Relaxed structures from a DFT study of the aqueous oxidation of the Si-H bond of Si(OH)-H on an edge of a ten-atom cage cut from silicon and capped with H, as on a (100) face (a cluster model of silicon) by H2O2; 3 further explicit waters, multistep oxidation

They can include metastable forms and fragments. Learned potentials proposed many of the starting structures.

The reactants' complex (24 H, 6 O and 10 Si atoms, singlet), relaxed in B3LYP-D4 in a continuum of water:
40
pbc="F F F"
O -2.016 0.071 -0.378
Si -0.726 -0.633 -1.18
H -1.338 -1.424 -2.28
Si 0.44 -2.047 0.295
Si 1.211 -0.731 2.08
Si 2.657 0.932 1.269
Si 4.475 -0.102 0.2
Si 3.713 -1.405 -1.598
Si 2.264 -3.059 -0.781
Si 2.537 -0.064 -3.124
Si 0.732 0.991 -2.053
Si 1.595 2.308 -0.31
O -4.665 1.801 1.492
O -5.119 0.692 2.294
O -4.614 0.774 -0.984
O -1.9 1.975 1.431
O -3.174 -1.139 1.898
H -1.856 0.834 0.257
H -0.487 -3.096 0.812
H 0.054 -0.118 2.789
H 1.948 -1.578 3.06
H 3.156 1.764 2.403
H 5.209 -0.968 1.164
H 5.422 0.937 -0.294
H 4.873 -2.043 -2.286
H 2.985 -3.937 0.182
H 1.781 -3.911 -1.903
H 2.042 -0.905 -4.25
H 3.442 0.973 -3.692
H 0.004 1.856 -3.028
H 2.597 3.261 -0.866
H 0.517 3.112 0.326
H -4.759 1.458 0.555
H -2.782 -0.832 1.052
H -5.175 -0.01 -1.086
H -3.696 0.425 -0.896
H -1.643 2.856 1.119
H -4.377 0.028 2.21
H -2.878 2.014 1.558
H -2.45 -1.064 2.54

The products' complex (24 H, 6 O and 10 Si atoms, singlet), relaxed in B3LYP-D4 in a continuum of water:
40
pbc="F F F"
O -0.087 1.743 -1.525
Si -0.419 0.308 -0.752
H -2.488 -0.101 -1.623
Si 1.468 -1.091 -0.701
Si 0.902 -3.046 0.464
Si 0.185 -2.498 2.632
Si 1.923 -1.38 3.748
Si 2.479 0.591 2.6
Si 3.184 0.041 0.428
Si 0.592 1.985 2.514
Si -1.157 0.885 1.402
Si -1.696 -1.096 2.537
O -1.588 -0.537 -1.583
O -0.753 -0.904 -4.218
O -3.869 0.859 -1.68
O -2.446 3.202 -1.866
O 0.904 1.271 -3.967
H 0.329 1.654 -2.43
H 1.896 -1.424 -2.091
H 2.078 -3.956 0.55
H -0.18 -3.768 -0.261
H -0.162 -3.746 3.373
H 3.117 -2.267 3.834
H 1.499 -1.05 5.138
H 3.583 1.292 3.319
H 3.544 1.28 -0.317
H 4.402 -0.813 0.506
H 0.926 3.248 1.8
H 0.179 2.341 3.9
H -2.354 1.771 1.313
H -2.81 -1.792 1.833
H -2.153 -0.79 3.921
H -1.109 -0.882 -3.3
H -0.309 -1.762 -4.294
H -4.333 0.851 -0.829
H -3.468 1.761 -1.748
H -1.555 2.789 -1.796
H -2.472 3.598 -2.751
H 1.83 0.987 -3.924
H 0.388 0.448 -4.158

An intermediate (24 H, 6 O and 10 Si atoms, singlet), relaxed in B3LYP-D4 in a continuum of water:
40
pbc="F F F"
O 0.848 0.117 -1.588
Si 0.654 1.295 0.019
H 0.681 2.32 1.16
Si 1.145 -0.568 1.38
Si 0.268 -2.578 0.545
Si -2.04 -2.335 0.183
Si -3.053 -1.895 2.256
Si -2.196 0.093 3.164
Si 0.122 -0.153 3.452
Si -2.683 1.844 1.677
Si -1.662 1.431 -0.396
Si -2.541 -0.559 -1.27
O 2.438 2.179 -1.943
O 1.816 2.407 -0.64
O 3.11 -1.197 -1.904
O 4.743 0.856 -1.163
O -0.04 1.16 -3.868
H 1.715 -0.377 -1.723
H 2.617 -0.715 1.598
H 0.946 -2.982 -0.718
H 0.466 -3.688 1.521
H -2.599 -3.607 -0.366
H -2.802 -3.029 3.192
H -4.53 -1.775 2.086
H -2.845 0.354 4.484
H 0.364 -1.283 4.394
H 0.685 1.075 4.082
H -4.164 1.942 1.528
H -2.209 3.138 2.244
H -1.98 2.568 -1.314
H -4.026 -0.476 -1.397
H -2.002 -0.834 -2.631
H 2.532 3.097 -2.254
H 0.606 1.215 -4.59
H 3.152 -1.974 -1.326
H 3.802 -0.573 -1.569
H 4.826 0.959 -0.202
H 4.005 1.454 -1.421
H 0.582 0.502 -2.471
H -0.75 0.593 -4.21

An intermediate (24 H, 6 O and 10 Si atoms, singlet), relaxed in B3LYP-D4 in a continuum of water:
40
pbc="F F F"
O 0.408 -1.998 2.459
Si -0.208 -0.748 1.434
H -0.554 0.133 2.653
Si 0.963 1.005 0.344
Si -0.126 3.002 0.924
Si -2.361 2.949 0.207
Si -2.375 2.703 -2.129
Si -1.291 0.707 -2.728
Si 0.937 0.831 -1.995
Si -2.45 -1.084 -1.745
Si -2.407 -0.875 0.591
Si -3.503 1.126 1.148
O 0.473 -1.855 0.022
O 0.034 -3.245 0.123
O 2.919 -2.326 -0.143
O 3.025 -2.757 2.385
O 4.488 -0.372 -0.858
H 0.145 -1.884 3.385
H 2.38 1.108 0.816
H -0.073 3.219 2.398
H 0.546 4.171 0.287
H -3.04 4.227 0.573
H -1.692 3.865 -2.764
H -3.781 2.688 -2.626
H -1.326 0.573 -4.216
H 1.568 2.022 -2.637
H 1.691 -0.363 -2.467
H -3.85 -1.057 -2.263
H -1.853 -2.375 -2.189
H -3.188 -1.998 1.198
H -4.905 1.138 0.64
H -3.575 1.294 2.628
H 3.107 -2.508 0.846
H 0.186 -3.422 1.074
H 1.895 -2.052 -0.143
H 3.492 -1.542 -0.433
H 3.56 -2.12 2.883
H 2.083 -2.469 2.513
H 4.402 -0.155 -1.801
H 4.254 0.448 -0.393
